Relaxed structures: Fm-3m MgO(100) on Pnma GeSe(100)

10 cells of MgO(100) on 5 of GeSe(100), with [011] along [011]; the film is strained by +0.5% and −1.7% in the plane and +0.6% along its normal. The learned potential PET-MAD placed the film on the substrate, for up to three pairs of terminations. DFT then relaxed up to 6 Å on each side of the interface, with the rest of the substrate held and the rest of the film rigid, and the same atoms of each slab alone.

The interface (50 Ge, 90 Mg, 90 O and 50 Se atoms), relaxed in r2SCAN+rVV10:
280
Lattice="3.7854 4.5711 0 -11.3563 9.1422 0 0 0 57.6" pbc="T T F"
Ge -0.952 2.819 6.585
Ge -8.523 7.391 6.585
Ge -4.738 7.391 6.585
Ge -0.952 7.391 6.585
Ge -8.523 11.962 6.585
Se -2.842 4.536 6.797
Se 0.943 4.536 6.797
Se -10.413 9.107 6.797
Se -6.628 9.107 6.797
Se -2.842 9.107 6.797
Se -0.948 2.262 9.058
Se -4.734 6.833 9.058
Se -0.948 6.833 9.058
Se -8.519 11.404 9.058
Se -4.734 11.404 9.058
Ge -2.842 5.123 9.274
Ge 0.944 5.123 9.274
Ge -10.412 9.694 9.274
Ge -6.627 9.694 9.274
Ge -2.842 9.694 9.274
Ge -4.732 4.04 12.102
Ge -0.946 4.04 12.102
Ge 2.839 4.04 12.102
Ge -8.517 8.611 12.102
Ge -4.732 8.611 12.102
Se -2.839 2.337 12.369
Se 0.946 2.337 12.369
Se -6.625 6.908 12.369
Se -2.839 6.908 12.369
Se -6.625 11.479 12.369
Se -4.732 4.623 14.598
Se -0.946 4.623 14.598
Se 2.839 4.623 14.598
Se -8.517 9.194 14.598
Se -4.732 9.194 14.598
Ge 0.946 1.754 14.866
Ge -6.625 6.325 14.866
Ge -2.839 6.325 14.866
Ge 0.946 6.325 14.866
Ge -6.625 10.896 14.866
Ge -0.946 2.817 17.554
Ge -8.517 7.388 17.554
Ge -4.732 7.388 17.554
Ge -0.946 7.388 17.554
Ge -8.517 11.959 17.554
Se -2.839 4.519 17.822
Se 0.946 4.519 17.822
Se -10.41 9.091 17.822
Se -6.625 9.091 17.822
Se -2.839 9.091 17.822
Se -0.946 2.234 20.05
Se -4.732 6.805 20.05
Se -0.946 6.805 20.05
Se -8.517 11.376 20.05
Se -4.732 11.376 20.05
Ge -2.839 5.102 20.318
Ge 0.946 5.103 20.318
Ge -10.41 9.674 20.318
Ge -6.625 9.674 20.318
Ge -2.839 9.674 20.318
Ge -4.732 4.04 23.006
Ge -0.946 4.04 23.006
Ge 2.839 4.04 23.006
Ge -8.517 8.611 23.006
Ge -4.732 8.611 23.006
Se -2.839 2.337 23.274
Se 0.946 2.337 23.274
Se -6.625 6.908 23.274
Se -2.839 6.908 23.274
Se -6.625 11.479 23.274
Se -4.732 4.623 25.502
Se -0.946 4.623 25.502
Se 2.839 4.623 25.502
Se -8.517 9.194 25.502
Se -4.732 9.194 25.502
Ge 0.946 1.754 25.77
Ge -6.625 6.325 25.77
Ge -2.839 6.325 25.77
Ge 0.946 6.325 25.77
Ge -6.625 10.896 25.77
Ge -0.982 2.765 28.534
Ge -4.717 7.433 28.501
Ge -0.974 7.353 28.51
Ge -8.495 7.451 28.522
Ge -8.524 11.965 28.538
Se -2.865 4.473 28.713
Se -2.815 9.122 28.716
Se 0.905 4.478 28.757
Se -10.421 9.116 28.776
Se -6.599 9.159 28.757
Se -0.993 6.762 31.013
Se -8.486 6.87 31.009
Se -4.713 6.853 30.983
Se -8.527 11.39 31.044
Se -1.005 2.183 31.051
Ge -2.919 5.061 31.204
Ge -6.607 9.731 31.226
Ge -2.849 9.707 31.19
Ge 0.875 5.055 31.251
Ge -10.426 9.686 31.258
Mg -1.251 1.762 34.201
O 0.822 1.974 34.16
Mg -3.53 3.581 34.197
O -1.447 3.822 34.187
Mg 0.636 4.031 34.197
O 2.712 4.272 34.177
Mg -5.808 5.399 34.234
O -3.718 5.636 34.155
Mg -1.63 5.874 34.226
O 0.451 6.099 34.153
Mg -8.085 7.23 34.182
O -6.003 7.446 34.191
Mg -3.919 7.69 34.191
O -1.83 7.922 34.198
Mg -10.351 9.046 34.207
O -8.274 9.286 34.172
Mg -6.193 9.5 34.221
O -4.108 9.74 34.165
Mg -8.454 11.351 34.185
O -6.38 11.56 34.174
O -1.26 1.752 36.3
Mg 0.823 1.976 36.297
O -3.531 3.579 36.3
Mg -1.448 3.808 36.301
O 0.633 4.036 36.299
Mg 2.712 4.263 36.296
O -5.804 5.403 36.31
Mg -3.721 5.635 36.307
O -1.637 5.865 36.307
Mg 0.449 6.093 36.303
O -8.083 7.228 36.301
Mg -6.001 7.458 36.303
O -3.915 7.687 36.302
Mg -1.831 7.92 36.306
O -10.35 9.059 36.301
Mg -8.271 9.287 36.297
O -6.187 9.514 36.306
Mg -4.107 9.745 36.303
O -8.458 11.346 36.298
Mg -6.377 11.571 36.298
Mg -1.261 1.748 38.412
O 0.819 1.977 38.408
Mg -3.533 3.577 38.413
O -1.451 3.806 38.41
Mg 0.632 4.033 38.412
O 2.711 4.263 38.408
Mg -5.807 5.404 38.416
O -3.723 5.633 38.41
Mg -1.64 5.862 38.415
O 0.442 6.091 38.409
Mg -8.08 7.232 38.411
O -5.997 7.46 38.411
Mg -3.915 7.69 38.413
O -1.83 7.919 38.411
Mg -10.349 9.06 38.411
O -8.268 9.289 38.409
Mg -6.187 9.517 38.413
O -4.104 9.746 38.41
Mg -8.456 11.347 38.41
O -6.376 11.574 38.409
O -1.263 1.747 40.52
Mg 0.819 1.976 40.52
O -3.535 3.576 40.52
Mg -1.453 3.804 40.52
O 0.629 4.033 40.52
Mg 2.711 4.262 40.52
O -5.806 5.404 40.52
Mg -3.724 5.633 40.52
O -1.642 5.862 40.52
Mg 0.44 6.09 40.52
O -8.077 7.233 40.52
Mg -5.995 7.461 40.52
O -3.913 7.69 40.52
Mg -1.831 7.918 40.52
O -10.348 9.061 40.52
Mg -8.266 9.29 40.52
O -6.184 9.518 40.52
Mg -4.102 9.747 40.52
O -8.456 11.347 40.52
Mg -6.374 11.575 40.52
Mg -1.263 1.747 42.624
O 0.819 1.976 42.624
Mg -3.535 3.576 42.624
O -1.453 3.804 42.624
Mg 0.629 4.033 42.624
O 2.711 4.262 42.624
Mg -5.806 5.404 42.624
O -3.724 5.633 42.624
Mg -1.642 5.862 42.624
O 0.44 6.09 42.624
Mg -8.077 7.233 42.624
O -5.995 7.461 42.624
Mg -3.913 7.69 42.624
O -1.831 7.918 42.624
Mg -10.348 9.061 42.624
O -8.266 9.29 42.624
Mg -6.184 9.518 42.624
O -4.102 9.747 42.624
Mg -8.456 11.347 42.624
O -6.374 11.575 42.624
O -1.263 1.747 44.728
Mg 0.819 1.976 44.728
O -3.535 3.576 44.728
Mg -1.453 3.804 44.728
O 0.629 4.033 44.728
Mg 2.711 4.262 44.728
O -5.806 5.404 44.728
Mg -3.724 5.633 44.728
O -1.642 5.862 44.728
Mg 0.44 6.09 44.728
O -8.077 7.233 44.728
Mg -5.995 7.461 44.728
O -3.913 7.69 44.728
Mg -1.831 7.918 44.728
O -10.348 9.061 44.728
Mg -8.266 9.29 44.728
O -6.184 9.518 44.728
Mg -4.102 9.747 44.728
O -8.456 11.347 44.728
Mg -6.374 11.575 44.728
Mg -1.264 1.746 46.835
O 0.818 1.975 46.817
Mg -3.536 3.575 46.835
O -1.454 3.804 46.817
Mg 0.628 4.032 46.835
O 2.71 4.261 46.817
Mg -5.807 5.403 46.835
O -3.725 5.632 46.817
Mg -1.643 5.86 46.835
O 0.439 6.089 46.817
Mg -8.078 7.232 46.835
O -5.996 7.46 46.817
Mg -3.914 7.689 46.835
O -1.832 7.918 46.817
Mg -10.349 9.06 46.835
O -8.267 9.289 46.817
Mg -6.185 9.517 46.835
O -4.103 9.746 46.817
Mg -8.457 11.346 46.835
O -6.375 11.574 46.817
O -1.265 1.746 48.916
Mg 0.818 1.974 48.935
O -3.536 3.574 48.916
Mg -1.453 3.803 48.935
O 0.628 4.032 48.916
Mg 2.711 4.26 48.935
O -5.807 5.403 48.916
Mg -3.724 5.631 48.935
O -1.643 5.86 48.916
Mg 0.44 6.088 48.935
O -8.079 7.231 48.916
Mg -5.995 7.46 48.935
O -3.914 7.688 48.916
Mg -1.831 7.917 48.935
O -10.35 9.06 48.916
Mg -8.267 9.288 48.935
O -6.186 9.517 48.916
Mg -4.103 9.745 48.935
O -8.457 11.345 48.916
Mg -6.374 11.574 48.935
Mg -1.263 1.745 51.03
O 0.818 1.974 51.044
Mg -3.535 3.574 51.03
O -1.453 3.803 51.044
Mg 0.629 4.031 51.03
O 2.711 4.26 51.044
Mg -5.806 5.402 51.03
O -3.724 5.631 51.044
Mg -1.642 5.859 51.03
O 0.44 6.088 51.044
Mg -8.077 7.231 51.03
O -5.995 7.46 51.044
Mg -3.913 7.688 51.03
O -1.831 7.917 51.044
Mg -10.349 9.059 51.03
O -8.267 9.288 51.044
Mg -6.185 9.516 51.03
O -4.103 9.745 51.044
Mg -8.456 11.345 51.03
O -6.374 11.573 51.044

The strained slab of Fm-3m MgO(100) alone (90 Mg and 90 O atoms), relaxed in r2SCAN+rVV10:
180
Lattice="3.7854 4.5711 0 -11.3563 9.1422 0 0 0 30.24" pbc="T T F"
Mg -1.274 1.76 6.708
O 0.808 1.989 6.668
Mg -3.545 3.588 6.708
O -1.463 3.817 6.668
Mg 0.619 4.046 6.708
O 2.701 4.274 6.668
Mg -5.816 5.417 6.708
O -3.734 5.646 6.668
Mg -1.652 5.874 6.708
O 0.43 6.103 6.668
Mg -8.087 7.245 6.708
O -6.005 7.474 6.668
Mg -3.924 7.702 6.708
O -1.842 7.931 6.668
Mg -10.359 9.074 6.708
O -8.277 9.302 6.668
Mg -6.195 9.531 6.708
O -4.113 9.759 6.668
Mg -8.466 11.359 6.708
O -6.384 11.588 6.668
O -1.274 1.76 8.802
Mg 0.808 1.989 8.796
O -3.545 3.588 8.802
Mg -1.463 3.817 8.796
O 0.619 4.046 8.802
Mg 2.701 4.274 8.796
O -5.816 5.417 8.802
Mg -3.734 5.646 8.796
O -1.652 5.874 8.802
Mg 0.43 6.103 8.796
O -8.087 7.245 8.802
Mg -6.005 7.474 8.796
O -3.924 7.703 8.802
Mg -1.842 7.931 8.796
O -10.359 9.074 8.802
Mg -8.277 9.302 8.796
O -6.195 9.531 8.802
Mg -4.113 9.76 8.796
O -8.466 11.359 8.802
Mg -6.384 11.588 8.796
Mg -1.274 1.76 10.908
O 0.808 1.989 10.908
Mg -3.545 3.589 10.908
O -1.463 3.817 10.908
Mg 0.619 4.046 10.908
O 2.701 4.274 10.908
Mg -5.816 5.417 10.908
O -3.734 5.646 10.908
Mg -1.652 5.874 10.908
O 0.43 6.103 10.908
Mg -8.087 7.245 10.908
O -6.005 7.474 10.908
Mg -3.923 7.703 10.908
O -1.841 7.931 10.908
Mg -10.359 9.074 10.908
O -8.277 9.303 10.908
Mg -6.195 9.531 10.908
O -4.113 9.76 10.908
Mg -8.466 11.36 10.908
O -6.384 11.588 10.908
O -1.274 1.76 13.016
Mg 0.808 1.989 13.016
O -3.545 3.589 13.016
Mg -1.463 3.817 13.016
O 0.619 4.046 13.016
Mg 2.701 4.274 13.016
O -5.816 5.417 13.016
Mg -3.734 5.646 13.016
O -1.652 5.874 13.016
Mg 0.43 6.103 13.016
O -8.087 7.246 13.016
Mg -6.005 7.474 13.016
O -3.923 7.703 13.016
Mg -1.841 7.931 13.016
O -10.359 9.074 13.016
Mg -8.277 9.303 13.016
O -6.195 9.531 13.016
Mg -4.113 9.76 13.016
O -8.466 11.36 13.016
Mg -6.384 11.588 13.016
Mg -1.274 1.76 15.12
O 0.808 1.989 15.12
Mg -3.545 3.589 15.12
O -1.463 3.817 15.12
Mg 0.619 4.046 15.12
O 2.701 4.274 15.12
Mg -5.816 5.417 15.12
O -3.734 5.646 15.12
Mg -1.652 5.874 15.12
O 0.43 6.103 15.12
Mg -8.087 7.246 15.12
O -6.005 7.474 15.12
Mg -3.923 7.703 15.12
O -1.841 7.931 15.12
Mg -10.359 9.074 15.12
O -8.277 9.303 15.12
Mg -6.195 9.531 15.12
O -4.113 9.76 15.12
Mg -8.466 11.36 15.12
O -6.384 11.588 15.12
O -1.274 1.76 17.224
Mg 0.808 1.989 17.224
O -3.545 3.589 17.224
Mg -1.463 3.817 17.224
O 0.619 4.046 17.224
Mg 2.701 4.274 17.224
O -5.816 5.417 17.224
Mg -3.734 5.646 17.224
O -1.652 5.874 17.224
Mg 0.43 6.103 17.224
O -8.087 7.246 17.224
Mg -6.005 7.474 17.224
O -3.923 7.703 17.224
Mg -1.841 7.931 17.224
O -10.359 9.074 17.224
Mg -8.277 9.303 17.224
O -6.195 9.531 17.224
Mg -4.113 9.76 17.224
O -8.466 11.36 17.224
Mg -6.384 11.588 17.224
Mg -1.275 1.759 19.331
O 0.807 1.988 19.313
Mg -3.546 3.587 19.331
O -1.464 3.816 19.313
Mg 0.618 4.045 19.331
O 2.7 4.273 19.313
Mg -5.817 5.416 19.331
O -3.735 5.645 19.313
Mg -1.653 5.873 19.331
O 0.429 6.102 19.313
Mg -8.088 7.244 19.331
O -6.006 7.473 19.313
Mg -3.924 7.701 19.331
O -1.843 7.93 19.313
Mg -10.36 9.073 19.331
O -8.278 9.302 19.313
Mg -6.196 9.53 19.331
O -4.114 9.759 19.313
Mg -8.467 11.358 19.331
O -6.385 11.587 19.313
O -1.275 1.759 21.412
Mg 0.808 1.987 21.431
O -3.546 3.587 21.412
Mg -1.463 3.816 21.431
O 0.618 4.044 21.412
Mg 2.701 4.273 21.431
O -5.818 5.416 21.412
Mg -3.734 5.644 21.431
O -1.653 5.873 21.412
Mg 0.429 6.101 21.431
O -8.089 7.244 21.412
Mg -6.006 7.472 21.431
O -3.925 7.701 21.412
Mg -1.842 7.93 21.431
O -10.36 9.073 21.412
Mg -8.277 9.301 21.431
O -6.196 9.53 21.412
Mg -4.113 9.758 21.431
O -8.467 11.358 21.412
Mg -6.384 11.586 21.431
Mg -1.274 1.758 23.526
O 0.808 1.987 23.541
Mg -3.545 3.587 23.526
O -1.463 3.815 23.541
Mg 0.619 4.044 23.526
O 2.701 4.272 23.541
Mg -5.816 5.415 23.526
O -3.734 5.644 23.541
Mg -1.652 5.872 23.526
O 0.43 6.101 23.541
Mg -8.088 7.243 23.526
O -6.006 7.472 23.541
Mg -3.924 7.7 23.526
O -1.842 7.929 23.541
Mg -10.359 9.072 23.526
O -8.277 9.301 23.541
Mg -6.195 9.529 23.526
O -4.113 9.758 23.541
Mg -8.466 11.357 23.526
O -6.384 11.586 23.541
